Relaxed surfaces of In3AlN4 (Cm)

Miller indices refer to the conventional cell with roughly a = 12.7 Å, b = 3.5 Å, c = 6.0 Å, beta = 117.9°. A slab's termination, or an adsorbate's site, needn't be the most stable one. Unless it was free, the lattice is the bulk crystal's, which may come from another functional.

A (11-1) slab (4 Al, 12 In and 16 N atoms), relaxed in r2SCAN+rVV10 with the first 16 atoms held:
32
Lattice="6.5116 0 0 -2.9407 5.8436 0 0 0 24.2904" pbc="T T F"
N 0.262 1.841 10.133
In 4.981 2.959 10.129
N 1.861 4.818 10.162
Al 0.245 5.829 10.157
N -1.151 4.87 11.047
In 6.38 0.036 11.134
In 1.789 2.894 11.125
N 3.574 1.63 11.203
N 5.696 0.421 13.121
Al 4.08 1.432 13.115
N 1.156 3.287 13.092
In -0.637 4.405 13.087
N 2.684 0.473 14.006
In 0.763 1.482 14.093
In 2.684 4.34 14.083
N 4.468 3.077 14.162
N 5.909 0.367 6.988
N 0.915 3.416 7.238
In 4.215 1.423 7.351
Al -0.535 4.356 7.629
In 0.826 1.488 8.043
In 2.523 4.46 8.049
N 4.423 3.426 8.052
N 2.636 0.257 8.296
In 3.178 0.054 16.107
Al 4.935 2.917 16.094
N 2.002 4.752 16.109
N 0.074 1.916 16.158
N -1.246 4.594 16.826
In 1.814 2.847 16.918
In -2.893 5.785 16.909
N 3.628 1.918 16.97

A (010) slab (6 Al, 18 In and 24 N atoms), relaxed in r2SCAN+rVV10:
48
Lattice="5.9375 0 0 0.0664 11.1125 0 0 0 22.871" pbc="T T F"
N 3.869 4.84 6.892
In 5.812 5.523 7.22
N 5.876 7.574 7.23
N 4.05 10.097 7.166
In 5.777 0.003 7.286
In 4.05 2.834 7.315
N 0.033 2.046 7.423
Al 4.297 8.367 7.604
In 2.988 5.508 8.73
N 2.802 2.03 8.848
N 1.028 4.609 8.784
In 3.051 10.988 8.815
Al 1.009 2.681 8.89
In 1.111 8.227 8.865
N 1.061 10.336 8.876
N 3.209 7.681 8.98
N 3.969 4.799 10.498
N 0.19 2.166 10.607
In 3.984 2.677 10.573
In 0.055 5.417 10.561
N 5.865 7.585 10.601
Al 4.074 8.265 10.642
N 4.063 10.188 10.591
In 0.09 11.088 10.623
Al 1.072 2.709 12.229
In 3.026 5.532 12.248
N 2.863 2.029 12.27
N 1.061 4.632 12.28
N 3.192 7.723 12.264
In 1.048 8.233 12.298
In 3.057 10.973 12.31
N 1.033 10.355 12.373
N 0.207 2.125 13.891
In 4.046 2.671 14.006
N 3.996 4.779 13.995
N 5.804 7.586 14.023
Al 4.011 8.238 13.981
In 0.049 5.432 14.056
N 4.03 10.165 14.087
In 5.99 11.065 14.141
Al 1.295 2.81 15.267
N 3.035 7.602 15.448
N 2.874 2.018 15.641
In 2.841 5.559 15.585
In 1.115 8.391 15.556
N 1.048 4.541 15.705
In 2.876 11.079 15.651
N 0.933 10.397 15.979

A (10-1) slab (4 Al, 12 In and 16 N atoms), relaxed in r2SCAN+rVV10 with the first 16 atoms held:
32
Lattice="3.4124 0 0 0 11.1127 0 0 0 24.4387" pbc="T T F"
N 1.706 9.078 10.139
In 1.706 0.13 10.313
In 1.706 5.538 10.294
N 1.706 3.356 10.451
N 0 0.915 11.331
Al 0 2.821 11.32
N 0 6.284 11.273
In 0 8.397 11.263
N 0 3.504 13.107
In 0 5.669 13.282
In 0 11.077 13.263
N 0 8.895 13.42
N 1.706 0.71 14.242
In 1.706 2.823 14.232
N 1.706 6.453 14.3
Al 1.706 8.36 14.288
N 0 3.657 7.27
In 0 5.688 7.455
In 0 10.878 7.499
N 0 8.839 7.607
N 1.706 0.768 8.193
In 1.706 2.914 8.221
N 1.706 6.513 8.347
Al 1.706 8.393 8.33
N 1.706 9.075 16.072
In 1.706 0.119 16.345
N 1.706 3.404 16.39
In 1.706 5.586 16.392
Al 0 2.679 16.881
In 0 8.196 16.948
N 0 0.944 17.201
N 0 6.22 17.433

A (31-3) slab (6 Al, 18 In and 24 N atoms), relaxed in r2SCAN+rVV10 with the first 16 atoms held:
48
Lattice="8.1049 0 0 0.5109 8.1132 0 0 0 23.1705" pbc="T T F"
N 1.949 6.673 10.594
In 8 0.08 10.745
N 2.365 3.235 10.719
In 4.311 4.035 10.728
In 0.925 4.781 10.711
Al 4.715 0.691 10.759
N 6.524 7.408 10.77
N 5.745 2.388 10.864
N 3.593 0.577 12.306
N 4.521 5.252 12.431
In 6.466 6.052 12.44
In 3.08 6.798 12.423
N 8.168 1.312 12.482
In 2.05 2.097 12.457
Al 6.87 2.708 12.472
N 7.9 4.405 12.576
N 6.621 7.246 7.091
N 5.578 2.675 7.234
N 2.137 3.379 7.311
In 4.875 0.745 7.445
In 4.081 4.085 7.388
In 8.585 7.858 7.395
N 2.001 6.472 7.581
Al 1.187 4.848 7.712
N 0.172 1.197 8.924
In 2.13 2.012 8.944
In 6.846 2.771 8.941
N 7.866 4.663 8.89
In 6.344 6.205 8.944
N 4.383 5.409 9.042
Al 3.102 6.822 9.068
N 3.578 0.384 9.174
N 5.755 2.603 14.025
In 4.737 0.722 14.126
N 2.197 3.332 14.246
In 4.201 4.096 14.221
Al 0.91 4.752 14.204
N 1.89 6.423 14.237
N 6.671 7.271 14.187
In 8.592 8.105 14.266
Al 3.251 6.763 15.499
N 3.38 0.328 15.706
In 7.113 2.778 15.672
N 7.954 4.665 15.743
In 2.025 1.86 15.796
In 6.337 5.941 15.794
N 4.347 5.39 15.899
N 0.109 1.096 16.105

A (10-1) slab (6 Al, 18 In and 24 N atoms), relaxed in r2SCAN+rVV10 with the first 16 atoms held:
48
Lattice="3.4124 0 0 0 11.1127 0 0 0 30.3761" pbc="T T F"
N 0 3.504 13.107
In 0 5.669 13.282
In 0 11.077 13.263
N 0 8.895 13.42
N 1.706 0.71 14.242
In 1.706 2.823 14.232
N 1.706 6.453 14.3
Al 1.706 8.36 14.288
N 1.706 9.043 16.076
In 1.706 5.503 16.231
In 1.706 0.095 16.251
N 1.706 3.321 16.389
N 0 6.248 17.21
In 0 8.361 17.201
N 0 0.879 17.269
Al 0 2.785 17.257
N 0 3.703 7.283
In 0 5.736 7.495
In 0 10.875 7.486
N 0 8.84 7.661
N 1.706 0.785 8.152
In 1.706 2.932 8.203
N 1.706 6.525 8.409
Al 1.706 8.407 8.4
N 1.706 9.125 10.199
In 1.706 0.173 10.279
In 1.706 5.481 10.331
N 1.706 3.318 10.471
N 0 0.912 11.307
Al 0 2.821 11.311
N 0 6.289 11.265
In 0 8.413 11.269
N 0 3.498 19.024
In 0 11.056 19.23
In 0 5.668 19.257
N 0 8.861 19.342
In 1.706 2.762 20.063
N 1.706 0.659 20.222
Al 1.706 8.327 20.158
N 1.706 6.429 20.306
N 1.706 9.037 21.958
N 1.706 3.342 22.249
In 1.706 0.064 22.325
In 1.706 5.513 22.373
Al 0 2.623 22.751
In 0 8.132 22.813
N 0 0.905 23.154
N 0 6.179 23.388

A (11-1) slab (6 Al, 18 In and 24 N atoms), relaxed in r2SCAN+rVV10 with the first 16 atoms held:
48
Lattice="6.5116 0 0 -2.9407 5.8436 0 0 0 30.2075" pbc="T T F"
N 5.696 0.421 13.121
Al 4.08 1.432 13.115
N 1.156 3.287 13.092
In -0.637 4.405 13.087
N 2.684 0.473 14.006
In 0.763 1.482 14.093
In 2.684 4.34 14.083
N 4.468 3.077 14.162
In 3.198 0.008 16.046
N 0.079 1.867 16.08
Al 4.974 2.878 16.074
N 2.05 4.733 16.05
N 3.578 1.919 16.965
In 3.578 5.786 17.042
In 1.657 2.929 17.052
N -1.149 4.523 17.12
N 5.915 0.371 6.954
N 0.916 3.431 7.232
In 4.234 1.422 7.401
Al -0.52 4.358 7.702
In 0.846 1.488 7.99
In 2.546 4.459 8.01
N 4.437 3.421 8.123
N 2.646 0.271 8.348
N 0.253 1.829 10.069
N 1.867 4.843 10.115
Al 3.2 0.017 10.237
In 4.968 2.93 10.218
In 6.379 0.042 11.105
In 1.744 2.924 11.08
N -1.149 4.866 11.051
N 3.542 1.65 11.241
N 5.877 0.351 19.024
In 4.076 1.469 19.019
Al -0.653 4.327 19.014
N 0.975 3.309 19.06
N 4.473 3.382 19.889
N 2.671 0.108 20.008
In 0.905 1.385 20.011
In 2.564 4.375 19.995
N 0.206 1.805 22.029
In 4.96 2.956 21.992
Al 0.199 5.807 21.962
N 1.852 4.815 22.056
N 3.465 1.65 22.674
In 1.824 2.844 22.81
In 3.587 5.743 22.827
N -1.106 4.82 22.853

A (010) slab (9 Al, 27 In and 36 N atoms), relaxed in r2SCAN+rVV10 with the first 24 atoms held:
72
Lattice="5.9375 0 0 0.0664 11.1125 0 0 0 27.9896" pbc="T T F"
N 2.824 2.018 12.289
Al 1.04 2.712 12.289
N 1.063 4.618 12.289
In 3 5.557 12.289
N 3.17 7.738 12.289
In 1.017 8.249 12.289
N 1.039 10.361 12.289
In 3.052 10.964 12.289
In 5.936 0 13.995
N 0.169 2.182 13.995
In 3.953 2.692 13.995
N 3.975 4.805 13.995
In 0.05 5.408 13.995
N 5.826 7.574 13.995
Al 4.042 8.268 13.995
N 4.065 10.174 13.995
N 2.824 2.018 15.701
Al 1.04 2.712 15.701
N 1.063 4.618 15.701
In 3 5.557 15.701
N 3.17 7.738 15.701
In 1.017 8.249 15.701
N 1.039 10.361 15.701
In 3.052 10.964 15.701
N 3.837 4.836 6.912
N 4.02 10.087 7.143
In 5.784 5.512 7.233
N 5.845 7.562 7.226
In 4.013 2.832 7.34
In 5.812 11.109 7.256
N 5.93 2.038 7.457
Al 4.268 8.36 7.6
N 1.002 4.605 8.8
In 2.963 5.506 8.754
N 1.039 10.329 8.834
In 3.027 10.982 8.796
N 2.767 2.024 8.875
Al 0.976 2.68 8.919
In 1.083 8.221 8.856
N 3.182 7.679 8.986
N 3.939 4.807 10.53
N 0.156 2.175 10.646
In 3.948 2.685 10.595
In 5.969 5.411 10.573
N 5.842 7.578 10.592
Al 4.055 8.266 10.642
N 4.048 10.184 10.559
In 6.003 11.099 10.567
N 0.156 2.175 17.344
Al 4.055 8.266 17.347
In 3.948 2.685 17.395
In 5.969 5.411 17.417
N 5.842 7.578 17.397
N 4.048 10.184 17.43
In 6.003 11.099 17.423
N 3.939 4.807 17.46
N 3.182 7.679 19.004
N 2.767 2.024 19.115
Al 0.976 2.68 19.071
In 1.083 8.221 19.134
N 1.002 4.605 19.19
In 2.963 5.506 19.236
N 1.039 10.329 19.156
In 3.027 10.982 19.193
Al 4.268 8.36 20.39
N 5.93 2.038 20.533
In 4.013 2.832 20.65
In 5.812 11.109 20.734
In 5.784 5.512 20.757
N 5.845 7.562 20.764
N 4.02 10.087 20.846
N 3.837 4.836 21.078

A (31-3) slab (9 Al, 27 In and 36 N atoms), relaxed in r2SCAN+rVV10 with the first 24 atoms held:
72
Lattice="8.1049 0 0 0.5109 8.1132 0 0 0 28.3066" pbc="T T F"
N 3.593 0.577 12.306
N 4.521 5.252 12.431
In 6.466 6.052 12.44
In 3.08 6.798 12.423
N 8.168 1.312 12.482
In 2.05 2.097 12.457
Al 6.87 2.708 12.472
N 7.9 4.405 12.576
N 5.748 2.594 14.018
In 4.724 0.702 14.135
N 6.676 7.269 14.143
N 2.218 3.329 14.194
In 4.205 4.114 14.169
Al 0.92 4.725 14.184
In 0.516 8.069 14.152
N 1.95 6.422 14.288
N 7.903 4.611 15.73
In 6.879 2.719 15.847
N 0.215 1.173 15.855
In 2.16 1.973 15.865
N 4.373 5.347 15.906
In 6.36 6.132 15.881
Al 3.075 6.742 15.896
N 3.594 0.326 16.001
N 6.604 7.235 7.081
N 5.562 2.677 7.253
N 2.123 3.386 7.294
In 4.066 4.09 7.389
In 8.568 7.843 7.382
In 4.874 0.741 7.463
N 1.992 6.474 7.612
Al 1.185 4.847 7.746
N 0.162 1.197 8.894
In 2.123 2.001 8.911
In 6.849 2.78 8.94
N 7.874 4.664 8.932
In 6.337 6.19 8.937
N 4.371 5.404 9.053
Al 3.093 6.824 9.098
N 3.575 0.385 9.195
N 1.937 6.686 10.637
In 7.987 0.107 10.719
N 2.35 3.206 10.68
In 4.31 4.015 10.725
N 6.522 7.395 10.739
Al 4.726 0.702 10.78
In 0.932 4.783 10.772
N 5.763 2.387 10.878
N 1.956 6.64 17.406
In 0.948 4.748 17.509
In 8 0.029 17.6
Al 4.723 0.647 17.579
N 2.362 3.168 17.598
In 4.311 3.995 17.593
N 5.746 2.339 17.691
N 6.522 7.343 17.661
N 3.602 0.541 19.139
In 3.095 6.776 19.243
Al 6.864 2.689 19.323
N 7.852 4.355 19.337
N 4.511 5.209 19.336
N 8.143 1.263 19.382
In 2.043 2.021 19.376
In 6.441 6.024 19.422
Al 1.099 4.695 20.609
In 4.964 0.71 20.783
N 1.73 6.376 20.811
N 5.796 2.602 20.856
In 4.174 3.871 20.936
In 8.479 7.905 20.935
N 2.185 3.325 21.046
N 6.565 7.144 21.255

A (311) slab (12 Al, 36 In and 48 N atoms), relaxed in r2SCAN+rVV10 with the first 36 atoms held:
96
Lattice="8.1049 0 0 -0.0091 13.6966 0 0 0 26.5095" pbc="T T F"
N 7.653 1.629 11.109
N 7.648 8.477 11.109
N 7.8 5.102 11.226
N 7.795 11.951 11.226
Al 4.199 3.347 11.742
In 4.204 6.82 11.709
Al 4.195 10.195 11.742
In 4.2 13.668 11.709
N 3.078 1.799 11.846
N 3.073 8.648 11.846
N 3.074 4.952 12.073
N 3.07 11.8 12.073
In 7.484 3.357 12.353
In 7.48 10.206 12.353
In 7.59 6.797 12.455
In 7.586 13.646 12.455
N 5.498 3.327 13.138
N 5.493 10.176 13.138
N 5.645 6.801 13.255
N 5.64 13.65 13.255
In 2.054 1.67 13.737
In 2.049 8.518 13.737
Al 2.044 5.046 13.77
Al 2.04 11.894 13.77
N 0.922 3.498 13.874
N 0.918 10.347 13.874
N 0.919 6.651 14.101
N 0.915 13.499 14.101
In 5.329 5.056 14.381
In 5.325 11.905 14.381
In 5.44 1.648 14.483
In 5.435 8.496 14.483
N 3.343 5.026 15.166
N 3.338 11.875 15.166
N 3.494 1.652 15.283
N 3.49 8.5 15.283
N 3.489 1.703 6.975
In 0.172 3.373 7.849
N 7.418 5.244 7.848
N 7.417 12.118 7.848
In 0.105 10.234 7.886
In 3.795 0.014 8.123
Al 0.134 6.821 8.141
Al 0.174 13.684 8.124
N 7.365 1.55 8.189
In 3.862 3.303 8.227
In 3.755 6.26 8.244
N 7.317 8.394 8.171
In 3.847 10.74 8.343
N 1.785 6.8 9.023
N 1.895 3.423 9.116
N 1.909 10.226 9.053
N 1.781 13.616 9.073
Al 6.309 1.661 9.748
In 6.303 5.082 9.683
Al 6.266 8.507 9.741
In 6.306 11.978 9.69
N 5.205 0.11 9.82
N 5.168 6.941 9.793
N 5.189 3.236 10.046
N 5.17 10.108 10.043
In 1.565 1.683 10.297
In 1.583 8.528 10.287
In 1.65 5.079 10.413
In 1.647 11.915 10.401
Al 8.038 6.744 15.74
Al 8.013 13.651 15.679
In 8.028 3.381 15.766
In 7.992 10.271 15.757
N 6.944 5.215 15.902
N 6.967 1.492 16.02
N 6.977 8.351 16.047
N 6.913 12.098 15.968
In 3.185 13.607 16.405
In 3.168 6.731 16.492
In 3.368 3.32 16.596
In 3.132 10.21 16.565
N 1.237 0.016 17.015
N 1.159 6.836 17.203
N 1.378 3.431 17.487
Al 5.664 8.391 17.459
N 1.15 10.397 17.584
Al 5.908 1.343 17.736
N 4.906 10.006 17.747
N 5.135 3.074 17.79
In 5.828 5.034 17.849
N 4.816 6.847 17.832
In 5.546 11.944 17.761
N 4.633 0.039 17.888
In 0.719 1.636 18.301
In 0.336 12.307 18.252
In 0.454 8.499 18.402
In 0.541 5.177 18.477
N 7.254 0.415 18.966
N 2.913 8.388 20.041
N 3.577 8.472 20.906

A (71-1) slab (7 Al, 21 In and 28 N atoms), relaxed in r2SCAN+rVV10 with the first 24 atoms held:
56
Lattice="6.8483 0 0 -1.6482 10.4855 0 0 0 24.3125" pbc="T T F"
N 3.594 6.245 10.306
N -0.102 6.026 10.362
In 5.146 2.509 10.543
N -0.007 1.268 10.653
In 1.738 2.437 10.674
N 3.467 1.192 10.828
In 0.026 8.115 10.871
Al 3.499 8.149 10.87
N 5.046 8.535 11.93
N 1.893 8.754 11.873
In 3.446 5.018 12.11
N 5.141 3.777 12.221
In 0.038 4.946 12.241
In 6.822 0.139 12.439
Al 3.447 0.173 12.438
N 1.767 3.701 12.395
N 1.841 0.778 13.441
N 4.993 0.559 13.497
In 1.746 7.527 13.678
N 3.441 6.286 13.789
In 5.186 7.456 13.809
In 5.122 2.648 14.007
Al 1.746 2.682 14.006
N 0.066 6.21 13.963
In 3.497 3.535 7.168
N 1.798 6.514 7.308
In 0.085 7.595 7.537
N 4.652 1.398 7.716
N 5.889 1.403 7.727
N 5.226 6.525 7.679
In 3.492 7.574 7.727
Al -0.154 3.195 8.171
N 1.577 3.422 8.694
N 5.174 3.88 8.868
N 0.139 9.247 8.909
In 5.214 10.343 9.048
In 1.89 10.399 9.11
N 3.535 9.08 9.244
In 1.736 5.522 9.262
Al 5.18 5.675 9.355
N 3.281 3.058 15.017
N 0.159 3.294 14.953
In 0.067 10.074 15.405
N 1.742 8.787 15.452
In 3.457 10.051 15.463
In 3.383 5.085 15.633
Al 0.053 5.176 15.57
N 5.197 8.769 15.551
N 5.307 5.703 16.399
N 1.537 5.512 16.613
In 0.063 2.087 16.738
In 3.382 1.906 16.835
Al 4.894 7.399 16.756
N 5.194 1.009 17.043
N 1.659 0.852 17.15
In 2.185 7.421 17.12

A (311) slab (6 Al, 18 In and 24 N atoms), relaxed in r2SCAN+rVV10 with the first 19 atoms held:
48
Lattice="6.8483 0 0 0.0054 8.1049 0 0 0 27.1532" pbc="T T F"
Al 3.504 4.202 11.26
N 5.051 3.079 11.364
N 1.899 3.078 11.59
In 3.496 7.486 11.87
In 0.056 7.595 11.972
N 3.524 5.5 12.655
N 0.051 5.649 12.772
Al 1.804 2.048 13.288
In 5.179 2.055 13.255
N 3.351 0.925 13.392
N 0.198 0.924 13.618
In 1.796 5.332 13.898
In 5.204 5.441 14
N 1.824 3.346 14.683
N 5.199 3.495 14.8
Al 0.109 7.999 15.316
In 3.484 8.006 15.283
N 1.656 6.876 15.42
N 5.352 6.875 15.647
N 1.577 7.586 7.439
In 3.458 0.29 7.451
Al 6.825 0.293 7.724
N 5.277 7.438 7.759
In 5.157 3.737 8.497
N 6.745 1.942 8.602
N 3.602 2.119 8.572
In 1.742 6.184 9.083
N 6.631 5.2 9.326
Al 5.17 6.406 9.317
N 3.683 5.204 9.58
In 1.764 1.805 9.767
In 5.129 1.416 9.962
N 1.756 7.843 10.621
N 5.228 7.626 10.738
In 0.055 4.203 11.232
In 0.104 3.142 15.945
In 3.498 3.349 16.103
N 0.147 1.142 16.744
N 3.504 1.379 16.964
Al 5.322 5.734 17.256
N 6.721 4.578 17.403
In 1.548 5.755 17.358
N 3.586 4.99 17.493
In 5.27 0.651 17.836
In 1.79 0.712 17.997
N 5.48 6.939 18.751
N 1.701 7.103 19.137
In 3.617 6.385 19.353

A (40-1) slab (8 Al, 24 In and 32 N atoms), relaxed in r2SCAN+rVV10 with the first 24 atoms held:
64
Lattice="3.4124 0 0 0 21.0511 0 0 0 26.8774" pbc="T T F"
N 0 2.142 12.061
In 1.706 5.747 12.087
N 0 7.062 12.064
N 1.706 12.668 12.061
In 0 16.273 12.087
N 1.706 17.588 12.064
In 0 0.001 12.286
In 1.706 10.527 12.286
N 0 10.096 13.439
N 1.706 20.622 13.439
Al 0 3.168 13.668
N 1.706 4.188 13.658
Al 1.706 13.694 13.668
N 0 14.713 13.658
In 0 8.068 13.989
In 1.706 18.594 13.989
In 1.706 0.704 15.221
N 0 2.019 15.199
N 1.706 7.625 15.195
In 0 11.23 15.221
N 1.706 12.545 15.199
N 0 18.151 15.195
In 1.706 5.484 15.42
In 0 16.01 15.42
N 0 20.319 6.946
N 0 3.633 7.587
N 1.706 14.113 7.613
Al 1.706 2.977 7.815
Al 0 13.491 7.851
In 0 18.529 7.9
In 1.706 8.188 7.974
In 0 0.315 8.792
In 1.706 10.767 8.823
N 0 7.287 8.908
N 1.706 17.766 8.914
N 1.706 1.553 9.014
N 0 12.001 8.979
In 0 5.164 9.082
In 1.706 15.667 9.109
N 1.706 4.666 10.267
N 0 15.141 10.267
N 1.706 9.222 10.532
N 0 19.755 10.504
Al 0 8.226 10.587
Al 1.706 18.78 10.575
In 1.706 2.627 10.886
In 0 13.126 10.894
Al 1.706 8.818 16.596
N 1.706 15.59 16.643
N 0 5.054 16.655
N 0 9.639 16.779
Al 0 19.245 16.759
N 1.706 20.211 16.763
In 0 2.913 17.127
In 1.706 13.51 17.193
In 1.706 17.112 18.128
N 0 12.924 18.207
N 1.706 2.38 18.258
N 0 18.231 18.324
N 1.706 7.98 18.529
In 1.706 0.329 18.644
In 0 5.411 18.824
In 0 10.968 18.812
N 1.706 8.532 19.515

A (51-2) slab (6 Al, 18 In and 24 N atoms), relaxed in r2SCAN+rVV10 with the first 20 atoms held:
48
Lattice="6.5418 0 0 -0.9447 8.9967 0 0 0 25.6591" pbc="T T F"
N 2.82 2.774 10.838
In -0.146 5.816 10.996
N 5.745 3.785 11.103
In 3.156 6.819 11.097
N 2.51 8.79 11.678
N 0.253 0.679 11.925
In 0.889 2.683 11.863
Al 4.115 3.629 12.08
N 3.71 5.456 12.751
In 0.744 8.498 12.908
In 4.991 0.504 13.01
N 0.093 6.467 13.016
N 4.344 2.476 13.59
N 1.143 3.361 13.838
In 1.78 5.365 13.776
Al 5.005 6.311 13.993
N 4.6 8.138 14.663
In 2.579 2.184 14.821
N 1.928 0.152 14.929
In 5.881 3.186 14.923
In 4.837 0.336 7.138
In 1.05 1.307 7.294
N 2.852 7.535 7.267
N 4.013 4.149 7.883
N 0.727 3.194 7.991
In 4.255 6.151 7.961
Al 1.634 7.535 8.593
In 5.445 3.158 9.027
N 1.872 0.165 9.057
In 2.259 4.034 9.06
N 4.773 1.092 9.181
N 1.626 6.086 9.751
N 4.949 6.932 9.881
In 5.494 8.986 9.967
Al 3.198 1.01 10.204
N 5.109 5.162 15.583
Al 0.263 0.103 15.695
N 1.995 6.169 15.738
In 2.704 8.137 15.917
N -0.073 1.78 16.511
In 3.216 4.768 16.81
N 3.042 2.591 16.881
In 0.194 5.761 16.868
Al 1.25 2.759 17.415
N -0.618 7.993 17.449
In 4.558 1.177 17.67
N 1.262 4.435 18.026
N 5.468 8.261 18.485
